Relaxed structures: Pnma LaAsTe(101) on Fm-3m NaBr(100)

1 cell of LaAsTe(101) on 3 of NaBr(100), with [010] along [011]; the film is strained by −0.4% and −4.1% in the plane and +2.1% along its normal. The learned potential PET-MAD placed the film on the substrate, for up to three pairs of terminations. DFT then relaxed up to 6 Å on each side of the interface, with the rest of the substrate held and the rest of the film rigid, and the same atoms of each slab alone.

The interface (16 As, 21 Br, 16 La, 21 Na and 16 Te atoms), relaxed in r2SCAN+rVV10:
90
Lattice="4.165 0 0 0 12.4949 0 0 0 60.48" pbc="T T F"
Br 2.084 2.077 7.367
Br 2.084 6.242 7.367
Br 2.084 10.407 7.367
Na 0.003 4.162 7.497
Na 0.003 8.327 7.497
Na 0.003 12.492 7.497
Na 2.091 2.085 10.358
Br 0 4.162 10.395
Na 2.091 6.25 10.358
Br 0 8.327 10.395
Na 2.091 10.415 10.358
Br 0 12.492 10.395
Na 0 0 13.328
Br 2.083 2.083 13.328
Na 0 4.165 13.328
Br 2.083 6.247 13.328
Na 0 8.33 13.328
Br 2.083 10.412 13.328
Br 0 0 16.273
Na 2.083 2.083 16.273
Br 0 4.165 16.273
Na 2.083 6.247 16.273
Br 0 8.33 16.273
Na 2.083 10.412 16.273
Na 0 0 19.218
Br 2.083 2.083 19.218
Na 0 4.165 19.218
Br 2.083 6.247 19.218
Na 0 8.33 19.218
Br 2.083 10.412 19.218
Br 4.162 8.31 22.112
Na 2.079 10.382 22.109
Br 4.161 0.057 22.16
Na 2.078 2.111 22.165
Na 2.079 6.267 22.203
Br 4.161 4.149 22.253
Br 2.079 10.343 24.932
Na 4.162 12.307 25.022
Br 2.078 6.329 25.141
Na 4.161 8.363 25.104
Na 4.16 4.397 25.245
Br 2.076 2.157 25.344
Te 0.005 11.8 28.081
La 2.087 1.704 28.423
Te 2.092 4.724 29.211
As 0.005 8.053 30.146
La 2.088 10.502 30.217
As 0.005 2.446 30.639
As 2.09 0.985 31.336
La 0.009 5.416 31.619
As 2.091 7.905 31.754
Te 0.007 11.111 32.579
La 0.01 1.649 33.702
Te 2.09 4.074 33.778
Te 0.007 7.31 34.506
La 2.088 9.735 34.581
Te 2.092 0.27 35.719
As 0.015 3.462 36.542
La 2.092 5.899 36.568
As 0.009 10.327 37.027
As 2.094 8.959 37.67
La 0.009 0.886 38.129
As 2.092 3.323 38.149
Te 0.008 6.52 38.977
La 0.01 9.551 40.117
Te 2.09 11.977 40.193
Te 0.007 2.717 40.921
La 2.088 5.142 40.996
Te 2.092 8.172 42.134
La 2.092 1.306 42.983
As 0.015 11.364 42.957
As 0.009 5.734 43.442
As 2.094 4.366 44.085
La 0.009 8.789 44.544
As 2.092 11.225 44.564
Te 0.008 1.927 45.392
La 0.01 4.958 46.532
Te 2.09 7.384 46.608
Te 0.007 10.619 47.336
La 2.088 0.549 47.411
Te 2.091 3.583 48.58
As 0.009 6.75 49.42
La 2.097 9.243 49.479
As 0.003 1.222 49.758
As 2.075 12.256 50.434
La 0.006 4.208 50.985
As 2.086 6.643 50.959
Te 0.014 9.931 51.857
La 4.162 0.467 52.566
Te 2.078 2.819 53.143

The strained slab of Pnma LaAsTe(101) alone (16 As, 16 La and 16 Te atoms), relaxed in r2SCAN+rVV10:
48
Lattice="4.165 0 0 0 12.4949 0 0 0 38.4" pbc="T T F"
Te 0.009 11.817 6.604
La 2.091 1.669 7.118
Te 2.096 4.681 7.925
As 0.011 8.049 8.784
La 2.093 10.511 8.814
As 0.008 2.464 9.282
As 2.094 0.986 9.963
La 0.013 5.434 10.298
As 2.095 7.928 10.39
Te 0.012 11.096 11.207
La 0.015 1.637 12.345
Te 2.095 4.063 12.421
Te 0.013 7.298 13.149
La 2.093 9.723 13.224
Te 2.098 0.258 14.362
As 0.02 3.45 15.185
La 2.098 5.887 15.211
As 0.015 10.315 15.67
As 2.099 8.947 16.313
La 0.015 0.875 16.772
As 2.097 3.311 16.792
Te 0.013 6.508 17.62
La 0.015 9.539 18.76
Te 2.095 11.965 18.836
Te 0.013 2.705 19.564
La 2.093 5.13 19.639
Te 2.098 8.16 20.777
La 2.098 1.295 21.626
As 0.02 11.353 21.6
As 0.015 5.723 22.085
As 2.099 4.354 22.728
La 0.015 8.777 23.187
As 2.097 11.213 23.207
Te 0.013 1.916 24.035
La 0.015 4.947 25.175
Te 2.095 7.372 25.251
Te 0.013 10.608 25.979
La 2.093 0.538 26.055
Te 2.097 3.571 27.223
As 0.015 6.738 28.063
La 2.102 9.231 28.122
As 0.009 1.211 28.401
As 2.08 12.244 29.077
La 0.011 4.196 29.628
As 2.091 6.631 29.602
Te 0.019 9.919 30.5
La 0.002 0.456 31.209
Te 2.084 2.808 31.786
